Relaxed structures from a DFT study of one Br atom on free-standing monolayer h-BN with a four-atom hole (one N and its three neighbours) whose 6 rim atoms are replaced by O

They can include metastable forms, forms that only their symmetry keeps from distorting, and reference structures, such as a clean host or a free molecule. Many lattices were held, and may come from another functional. Learned potentials proposed many of the starting structures, and made any amorphous part.

A sheet (33 B, 1 Br, 29 N and 6 O atoms, net moment 1 μB), relaxed in r2SCAN+rVV10:
69
Lattice="14.9898 0 0 -7.4949 12.9816 0 0 0 14" pbc="T T F"
B 3.712 0.648 5.631
B 11.278 0.644 5.615
B 6.241 0.697 5.635
B 8.75 0.697 5.629
N 3.686 2.105 5.625
N 6.232 2.139 5.627
N 8.76 2.14 5.626
N 11.306 2.103 5.62
O -1.201 2.228 5.62
O 1.203 2.232 5.625
B 4.96 2.841 5.623
B 10.03 2.841 5.628
B 0.003 2.897 5.631
B 2.439 2.856 5.623
B 7.495 2.86 5.624
N 0.002 4.334 5.627
N 2.492 4.303 5.617
N 4.988 4.293 5.614
N 7.495 4.305 5.615
N 10.001 4.294 5.623
B 1.254 5.041 5.621
B 3.745 5.022 5.613
B 6.243 5.028 5.612
B 8.744 5.029 5.619
N -1.249 6.476 5.633
N 1.252 6.476 5.622
N 3.75 6.467 5.61
N 6.252 6.482 5.607
N 8.738 6.483 5.618
N 11.239 6.468 5.632
B -2.499 7.189 5.641
B 0.003 7.195 5.629
B 2.501 7.189 5.616
B 4.999 7.195 5.607
B 7.494 7.234 5.612
B 9.989 7.198 5.625
N -2.492 8.626 5.641
N 0.001 8.632 5.632
N 2.493 8.627 5.616
N 4.995 8.64 5.605
N 9.996 8.64 5.626
N 7.495 8.705 5.609
B -3.737 9.345 5.637
B 3.737 9.345 5.611
B -1.245 9.351 5.64
B 1.247 9.351 5.626
B 6.221 9.41 5.604
B 8.769 9.411 5.619
O -6.145 10.792 5.621
N -3.722 10.781 5.64
N -1.242 10.792 5.642
N 1.243 10.793 5.629
N 3.723 10.781 5.612
O 6.146 10.792 5.6
B -4.966 11.5 5.629
B -2.485 11.511 5.641
B 0.001 11.518 5.637
B 2.486 11.51 5.621
B 4.967 11.499 5.606
O -4.942 12.874 5.626
O 4.943 12.874 5.603
N -2.503 12.953 5.638
N 0.001 12.961 5.635
N 2.503 12.952 5.622
B 12.555 2.834 5.659
N 12.499 4.303 5.699
B -1.234 5.048 5.664
B 11.23 5.031 5.662
Br 12.503 4.268 8.4

A sheet (33 B, 1 Br, 29 N and 6 O atoms, net moment 1 μB), relaxed in r2SCAN+rVV10:
69
Lattice="14.9898 0 0 -7.4949 12.9816 0 0 0 14" pbc="T T F"
N 5.009 0.005 5.641
N 7.513 0.014 5.649
N 10.016 0.007 5.636
B 3.728 0.682 5.626
B 6.257 0.732 5.639
B 8.765 0.733 5.635
B 11.296 0.685 5.614
N 3.703 2.139 5.615
N 11.323 2.138 5.601
N 6.249 2.173 5.623
N 8.776 2.173 5.616
O -1.185 2.264 5.59
O 1.22 2.264 5.595
B 0.018 2.93 5.593
B 2.454 2.889 5.605
B 4.977 2.874 5.616
B 7.512 2.894 5.616
B 10.048 2.875 5.606
B 12.572 2.89 5.595
N -2.472 4.337 5.595
N 2.509 4.337 5.607
N 5.005 4.326 5.609
N 7.513 4.338 5.606
N 10.021 4.327 5.601
N 0.018 4.367 5.597
B -1.232 5.073 5.601
B 1.269 5.072 5.607
B 3.761 5.054 5.612
B 6.261 5.06 5.607
B 8.765 5.061 5.604
B 11.265 5.056 5.602
N -3.731 6.501 5.61
N -1.231 6.51 5.616
N 1.269 6.509 5.621
N 3.768 6.5 5.62
N 6.27 6.515 5.605
N 8.757 6.516 5.604
B -2.481 7.223 5.621
B 0.019 7.226 5.63
B 2.518 7.219 5.631
B 5.017 7.225 5.616
B 10.01 7.229 5.611
B 7.513 7.265 5.606
N -4.976 8.673 5.619
N -2.474 8.661 5.637
N 2.512 8.659 5.65
N 5.013 8.671 5.623
N 7.512 8.738 5.606
B -3.718 9.379 5.634
B 6.241 9.441 5.611
B 8.788 9.444 5.614
O -6.127 10.825 5.616
N -3.705 10.815 5.641
O 6.166 10.825 5.587
B -4.949 11.533 5.627
B -2.469 11.545 5.648
B 5.005 11.544 5.647
O -4.925 12.907 5.622
O 4.962 12.909 5.588
N 0.02 8.666 5.652
B -1.228 9.386 5.651
B 1.264 9.385 5.663
B 3.756 9.361 5.675
N -1.225 10.827 5.656
N 1.26 10.828 5.665
N 3.743 10.816 5.717
B 0.015 11.553 5.659
B 2.49 11.555 5.686
Br 3.83 10.864 8.413

A sheet (33 B, 1 Br, 29 N and 6 O atoms, net moment 1 μB), relaxed in r2SCAN+rVV10:
69
Lattice="14.9898 0 0 -7.4949 12.9816 0 0 0 14" pbc="T T F"
B 3.709 0.67 5.839
N 3.682 2.126 5.837
N 11.303 2.126 5.843
O -1.204 2.252 5.806
O 1.199 2.252 5.804
B -0.002 2.921 5.828
B 2.435 2.877 5.835
B 12.551 2.877 5.837
N 7.493 8.725 5.843
B 8.767 9.43 5.839
O -6.147 10.813 5.809
O 6.143 10.813 5.833
B -4.967 11.519 5.834
O -4.945 12.894 5.808
O 4.941 12.894 5.833
N 7.493 0.001 5.899
B 6.238 0.718 5.879
B 8.748 0.718 5.884
B 11.277 0.67 5.855
N 6.229 2.16 5.862
N 8.757 2.16 5.864
B 4.957 2.862 5.853
B 7.493 2.88 5.861
B 10.028 2.862 5.854
N -2.492 4.324 5.862
N 2.488 4.324 5.864
N 4.985 4.314 5.859
N 7.493 4.326 5.854
N 10.001 4.314 5.855
N -0.002 4.355 5.87
B 3.741 5.043 5.872
B 6.241 5.048 5.859
B 8.745 5.048 5.855
B 11.244 5.043 5.866
B -1.253 5.061 5.88
B 1.249 5.061 5.883
N -1.253 6.496 5.905
N 1.249 6.496 5.91
N 3.747 6.488 5.892
N 6.249 6.503 5.862
N 8.737 6.503 5.855
N 11.239 6.488 5.88
B -2.502 7.21 5.9
B -0.002 7.214 5.919
B 2.498 7.21 5.911
B 4.996 7.216 5.88
B 9.99 7.216 5.867
B 7.493 7.253 5.854
N -2.495 8.648 5.91
N 2.491 8.648 5.926
N -4.996 8.661 5.864
N -0.002 8.653 5.934
N 4.993 8.661 5.884
B -3.738 9.366 5.886
B -1.248 9.372 5.924
B 1.245 9.372 5.934
B 3.735 9.366 5.909
B 6.219 9.431 5.854
N -3.724 10.802 5.878
N -1.244 10.814 5.919
N 1.241 10.814 5.93
N 3.721 10.803 5.909
B -2.488 11.532 5.892
B -0.002 11.539 5.919
B 2.484 11.532 5.911
B 4.964 11.52 5.861
N -2.506 12.974 5.873
N 2.502 12.974 5.887
Br 0.058 0.093 8.196

A sheet (33 B, 1 Br, 29 N and 6 O atoms, net moment 1 μB), relaxed in r2SCAN+rVV10:
69
Lattice="14.9898 0 0 -7.4949 12.9816 0 0 0 14" pbc="T T F"
B 3.71 0.671 5.819
B 6.239 0.72 5.849
B 11.278 0.671 5.838
N 3.684 2.127 5.82
N 11.305 2.127 5.832
N 6.231 2.161 5.836
N 8.758 2.161 5.84
O -1.202 2.253 5.808
O 1.201 2.253 5.803
B -0.001 2.921 5.826
B 2.436 2.878 5.825
B 4.959 2.863 5.832
B 7.494 2.882 5.837
B 10.03 2.863 5.837
B 12.553 2.878 5.832
N 4.987 4.316 5.839
N 7.494 4.327 5.835
N 10.002 4.315 5.84
B 6.243 5.05 5.839
B 8.746 5.05 5.839
N 6.251 6.505 5.844
N 8.738 6.505 5.841
B 7.494 7.255 5.839
N 7.494 8.727 5.831
B 6.22 9.432 5.839
B 8.768 9.432 5.826
O -6.146 10.814 5.794
O 6.144 10.814 5.824
B -4.966 11.521 5.816
B 4.964 11.521 5.842
O -4.944 12.896 5.789
O 4.943 12.895 5.824
N -2.505 12.975 5.846
N 7.494 0.002 5.864
B 8.749 0.72 5.854
N -2.491 4.325 5.852
N 2.49 4.325 5.85
N -0.001 4.356 5.861
B 3.743 5.044 5.853
B 11.246 5.044 5.854
B -1.252 5.062 5.869
B 1.25 5.062 5.869
N -1.251 6.498 5.891
N 1.25 6.498 5.892
N 3.749 6.49 5.869
N 11.24 6.489 5.865
B -2.5 7.211 5.884
B -0.001 7.215 5.898
B 2.499 7.211 5.887
B 4.998 7.217 5.859
B 9.991 7.218 5.853
N -2.494 8.649 5.89
N 2.492 8.649 5.895
N -4.995 8.662 5.851
N -0.001 8.654 5.905
N 4.994 8.662 5.861
B -3.737 9.367 5.868
B -1.247 9.374 5.896
B 1.246 9.374 5.9
B 3.736 9.367 5.877
N -3.723 10.804 5.857
N -1.243 10.815 5.887
N 1.242 10.815 5.892
N 3.722 10.803 5.87
B -2.486 11.534 5.864
B -0.001 11.541 5.883
B 2.485 11.534 5.874
N 2.503 12.975 5.856
Br 14.947 0.006 8.211

A sheet (33 B, 1 Br, 29 N and 6 O atoms, net moment 1 μB), relaxed in r2SCAN+rVV10:
69
Lattice="14.9898 0 0 -7.4949 12.9816 0 0 0 14" pbc="T T F"
Br 0.927 0.536 5.764
N 1.239 6.492 8.143
B -0.011 7.21 8.141
B 2.489 7.206 8.142
N -0.011 8.649 8.134
N 2.482 8.644 8.134
B -1.257 9.368 8.145
B 1.235 9.368 8.133
B 3.726 9.363 8.145
N -1.254 10.81 8.15
N 1.231 10.81 8.138
N 3.712 10.799 8.148
B -0.011 11.535 8.148
B 2.475 11.528 8.148
B 3.704 0.668 8.207
B 6.23 0.715 8.176
B 8.739 0.714 8.168
B 11.268 0.665 8.18
N 3.675 2.123 8.207
N 11.294 2.122 8.19
O -1.213 2.248 8.222
O 1.192 2.247 8.232
N 6.221 2.156 8.185
N 8.748 2.156 8.18
B -0.015 2.916 8.205
B 2.43 2.875 8.203
B 4.95 2.859 8.191
B 7.485 2.877 8.183
B 10.02 2.858 8.185
B 12.541 2.873 8.198
N 2.48 4.32 8.178
N 4.977 4.31 8.183
N 7.484 4.322 8.186
N 9.992 4.31 8.186
N 12.488 4.32 8.182
N -0.011 4.35 8.175
B 3.733 5.039 8.171
B 6.233 5.045 8.182
B 8.736 5.044 8.186
B 11.235 5.039 8.18
B -1.262 5.056 8.169
B 1.24 5.057 8.163
N -1.262 6.492 8.152
N 3.738 6.484 8.155
N 6.24 6.499 8.178
N 8.728 6.499 8.187
N 11.229 6.484 8.173
B -2.511 7.206 8.159
B 4.987 7.213 8.163
B 7.484 7.25 8.185
B 9.981 7.212 8.181
N -2.504 8.644 8.156
N 4.983 8.657 8.159
N 7.484 8.721 8.192
N 9.984 8.657 8.186
B -3.748 9.361 8.174
B 6.21 9.427 8.179
B 8.758 9.426 8.201
O -6.156 10.808 8.227
N -3.734 10.799 8.182
O 6.135 10.808 8.186
B -4.978 11.512 8.211
B -2.497 11.528 8.17
B 4.957 11.517 8.172
O -4.954 12.892 8.236
O 4.932 12.891 8.187
N -2.515 12.97 8.184
N -0.011 12.978 8.161
N 2.493 12.97 8.163

A sheet (33 B, 1 Br, 29 N and 6 O atoms, net moment 1 μB), relaxed in r2SCAN+rVV10:
69
Lattice="14.9898 0 0 -7.4949 12.9816 0 0 0 14" pbc="T T F"
B 3.716 0.677 5.723
N 3.689 2.135 5.734
B 4.964 2.872 5.744
N 4.99 4.324 5.745
N 7.497 4.335 5.746
B 6.247 5.058 5.744
N 6.254 6.513 5.74
N 8.741 6.513 5.745
B 7.497 7.264 5.737
N -4.992 8.671 5.749
N 7.497 8.735 5.726
B 6.223 9.441 5.736
B 8.772 9.441 5.722
O -6.142 10.823 5.689
O 6.147 10.822 5.733
B -4.964 11.53 5.709
O -4.938 12.905 5.669
O 4.944 12.904 5.747
N 4.995 0.002 5.757
N 7.497 0.01 5.783
N 10.001 0.002 5.779
B 6.243 0.728 5.766
B 8.752 0.727 5.777
B 11.281 0.678 5.764
N 11.306 2.135 5.765
N 6.234 2.169 5.752
N 8.761 2.169 5.764
O -1.202 2.262 5.769
O 1.203 2.258 5.778
B -0.009 2.933 5.781
B 2.45 2.889 5.762
B 7.498 2.89 5.754
B 10.032 2.872 5.764
B 12.551 2.887 5.772
N -2.489 4.334 5.778
N 2.493 4.332 5.763
N 10.004 4.324 5.762
N 0.002 4.363 5.778
B -1.251 5.071 5.784
B 1.253 5.07 5.78
B 3.748 5.053 5.755
B 8.749 5.059 5.751
B 11.247 5.053 5.772
N -3.748 6.498 5.775
N -1.249 6.506 5.794
N 1.253 6.504 5.791
N 3.752 6.497 5.762
B -2.498 7.22 5.788
B 0.002 7.223 5.8
B 2.502 7.219 5.782
B 5.001 7.226 5.751
B 9.994 7.227 5.757
N -2.491 8.658 5.792
N 0.002 8.661 5.807
N 2.495 8.657 5.789
N 4.996 8.67 5.752
B -3.735 9.376 5.769
B -1.244 9.382 5.801
B 1.249 9.381 5.801
B 3.739 9.375 5.773
N -3.721 10.812 5.76
N -1.24 10.823 5.796
N 1.245 10.823 5.8
N 3.725 10.811 5.776
B -2.483 11.541 5.773
B 0.002 11.548 5.795
B 2.488 11.541 5.787
B 4.969 11.53 5.753
Br 1.075 1.224 8.331

A sheet (33 B, 1 Br, 29 N and 6 O atoms, net moment 1 μB), relaxed in r2SCAN+rVV10:
69
Lattice="14.9898 0 0 -7.4949 12.9816 0 0 0 14" pbc="T T F"
B 3.713 0.671 5.813
B 11.278 0.669 5.846
N 3.683 2.126 5.82
N 11.303 2.126 5.845
N 6.229 2.16 5.841
O -1.204 2.252 5.832
O 1.2 2.251 5.821
B -0.006 2.92 5.846
B 2.438 2.878 5.834
B 4.959 2.862 5.834
B 7.493 2.881 5.844
B 10.029 2.862 5.848
B 12.55 2.877 5.848
N 4.985 4.314 5.839
N 7.493 4.325 5.838
N 10.001 4.314 5.848
B 6.242 5.048 5.838
B 8.745 5.048 5.841
N 6.249 6.503 5.836
N 8.737 6.503 5.836
B 4.996 7.216 5.849
B 9.99 7.216 5.847
B 7.493 7.254 5.828
N -4.996 8.66 5.835
N 4.992 8.66 5.849
N 7.493 8.725 5.813
B 6.219 9.431 5.825
B 8.767 9.429 5.805
O -6.145 10.811 5.766
N -3.724 10.802 5.839
O 6.143 10.812 5.814
B -4.968 11.515 5.795
B 4.965 11.521 5.839
O -4.945 12.894 5.769
O 4.941 12.895 5.825
N -2.506 12.974 5.841
N 7.493 0.001 5.873
B 6.239 0.718 5.853
B 8.748 0.718 5.865
N 8.757 2.16 5.851
N -2.493 4.324 5.865
N 2.488 4.323 5.857
N -0.002 4.354 5.876
B 3.742 5.043 5.853
B 11.245 5.043 5.86
B -1.254 5.06 5.881
B 1.249 5.06 5.879
N -1.253 6.497 5.895
N 1.248 6.496 5.895
N 3.748 6.488 5.865
N 11.239 6.488 5.866
B -2.502 7.21 5.885
B -0.002 7.214 5.903
B 2.498 7.21 5.887
N -2.495 8.648 5.887
N 2.491 8.648 5.894
N -0.002 8.653 5.909
B -3.738 9.365 5.854
B -1.249 9.372 5.899
B 1.245 9.373 5.903
B 3.735 9.366 5.874
N -1.245 10.814 5.89
N 1.24 10.814 5.897
N 3.721 10.802 5.873
B -2.487 11.532 5.858
B -0.002 11.539 5.889
B 2.484 11.532 5.881
N 2.502 12.974 5.867
Br 0.902 0.425 8.234

A sheet (33 B, 29 N and 6 O atoms), relaxed in r2SCAN+rVV10:
68
Lattice="14.9898 0 0 -7.4949 12.9816 0 0 0 14" pbc="T T F"
N 4.994 0.002 6.996
N 7.497 0.01 7
N 10.001 0.002 6.997
B 3.713 0.679 6.99
B 6.242 0.728 6.996
B 8.752 0.728 6.997
B 11.281 0.679 6.993
N 3.687 2.136 6.988
N 11.307 2.136 6.992
N 6.233 2.17 6.99
N 8.761 2.17 6.992
O -1.2 2.261 6.99
O 1.205 2.261 6.988
B 0.002 2.927 6.993
B 2.439 2.886 6.99
B 4.962 2.871 6.989
B 7.497 2.89 6.991
B 10.033 2.871 6.992
B 12.555 2.886 6.993
N -2.488 4.334 6.999
N 2.493 4.334 6.993
N 4.99 4.324 6.989
N 7.497 4.335 6.989
N 10.005 4.324 6.993
N 0.002 4.364 6.999
B -1.248 5.07 7.003
B 1.253 5.07 6.999
B 3.746 5.052 6.992
B 6.246 5.058 6.989
B 8.749 5.058 6.992
B 11.249 5.052 6.999
N -3.747 6.498 7.003
N -1.248 6.506 7.01
N 1.253 6.506 7.006
N 3.752 6.498 6.995
N 6.253 6.513 6.989
N 8.741 6.513 6.993
B -2.497 7.219 7.009
B 0.002 7.223 7.011
B 2.502 7.219 7.003
B 5 7.226 6.993
B 9.994 7.226 6.998
B 7.497 7.263 6.991
N -4.992 8.67 6.998
N -2.49 8.658 7.011
N 0.002 8.662 7.014
N 2.495 8.658 7.006
N 4.996 8.67 6.994
N 7.497 8.735 6.99
B -3.734 9.375 7.004
B -1.244 9.382 7.013
B 1.248 9.382 7.01
B 3.739 9.375 7
B 6.223 9.44 6.991
B 8.772 9.44 6.992
O -6.143 10.822 6.987
N -3.72 10.812 7.001
N -1.24 10.823 7.01
N 1.244 10.824 7.008
N 3.725 10.812 6.999
O 6.147 10.822 6.99
B -4.964 11.53 6.991
B -2.483 11.542 7.003
B 0.002 11.549 7.007
B 2.488 11.542 7.002
B 4.969 11.53 6.993
O -4.94 12.904 6.986
O 4.945 12.904 6.991
